Relaxed surfaces of Rh2Te3 (R-3c)

Miller indices refer to the conventional cell with roughly a = 6.7 Å, c = 17.5 Å. A slab's termination, or an adsorbate's site, needn't be the most stable one. Unless it was free, the lattice is the bulk crystal's, which may come from another functional.

A (01-12) slab with Cl added as an adsorbate (ClRh8Te12), relaxed in RPBE with the first 10 atoms held:
21
Lattice="6.8716 0 0 0 7.0926 0 0 0 22.242" pbc="T T F"
Te 2.409 1.319 5.874
Te 1.027 4.865 5.874
Rh 0.168 2.446 6.704
Rh 3.268 5.993 6.704
Te 5.644 0.188 7.227
Te 4.663 3.735 7.227
Rh 3.409 1.597 8.365
Rh 0.027 5.144 8.365
Te 1.175 2.774 9.05
Te 2.261 6.32 9.05
Te 5.695 4.786 10.693
Te 4.496 1.294 10.833
Rh 3.456 5.894 11.339
Rh 6.841 2.419 11.374
Te 1.235 0.259 12.435
Te 2.141 3.862 12.497
Rh 6.663 5.158 13.036
Rh 3.531 1.664 13.265
Te 5.871 2.714 13.87
Te 4.4 6.233 13.853
Cl 2.974 1.869 15.579

A (01-12) slab with Cl added as an adsorbate (ClRh8Te12), relaxed in RPBE with the first 10 atoms held:
21
Lattice="6.8716 0 0 0 7.0926 0 0 0 22.242" pbc="T T F"
Te 2.409 1.319 5.874
Te 1.027 4.865 5.874
Rh 0.168 2.446 6.704
Rh 3.268 5.993 6.704
Te 5.644 0.188 7.227
Te 4.663 3.735 7.227
Rh 3.409 1.597 8.365
Rh 0.027 5.144 8.365
Te 1.175 2.774 9.05
Te 2.261 6.32 9.05
Te 4.59 1.216 10.684
Te 5.663 4.735 10.672
Rh 6.828 2.352 11.347
Rh 3.472 5.955 11.462
Te 2.145 3.778 12.427
Te 1.171 0.229 12.497
Rh 3.497 1.545 12.985
Rh 6.656 5.039 13.029
Te 5.777 2.651 13.828
Te 4.578 6.353 13.911
Cl 3.184 5.222 15.659

A (01-12) slab with F added as an adsorbate (FRh8Te12), relaxed in RPBE with the first 10 atoms held:
21
Lattice="6.8716 0 0 0 7.0926 0 0 0 22.242" pbc="T T F"
Te 2.409 1.319 5.874
Te 1.027 4.865 5.874
Rh 0.168 2.446 6.704
Rh 3.268 5.993 6.704
Te 5.644 0.188 7.227
Te 4.663 3.735 7.227
Rh 3.409 1.597 8.365
Rh 0.027 5.144 8.365
Te 1.175 2.774 9.05
Te 2.261 6.32 9.05
Te 5.693 4.789 10.687
Te 4.493 1.303 10.833
Rh 3.459 5.898 11.337
Rh 6.839 2.428 11.375
Te 1.234 0.267 12.436
Te 2.145 3.875 12.512
Rh 6.659 5.165 13.03
Rh 3.532 1.67 13.244
Te 5.865 2.723 13.866
Te 4.402 6.25 13.852
F 3.041 1.801 15.197

A (01-12) slab with F added as an adsorbate (FRh8Te12), relaxed in RPBE with the first 10 atoms held:
21
Lattice="6.8716 0 0 0 7.0926 0 0 0 22.242" pbc="T T F"
Te 2.409 1.319 5.874
Te 1.027 4.865 5.874
Rh 0.168 2.446 6.704
Rh 3.268 5.993 6.704
Te 5.644 0.188 7.227
Te 4.663 3.735 7.227
Rh 3.409 1.597 8.365
Rh 0.027 5.144 8.365
Te 1.175 2.774 9.05
Te 2.261 6.32 9.05
Te 4.697 1.156 10.624
Te 5.723 4.765 10.683
Rh 3.48 5.908 11.365
Rh 6.811 2.427 11.494
Te 1.313 0.241 12.488
Te 2.314 3.744 12.476
Rh 3.739 1.472 12.993
Rh 0.002 5.042 12.968
Te 4.594 6.181 13.814
Te 5.732 2.827 13.971
F 0.115 1.694 15.066
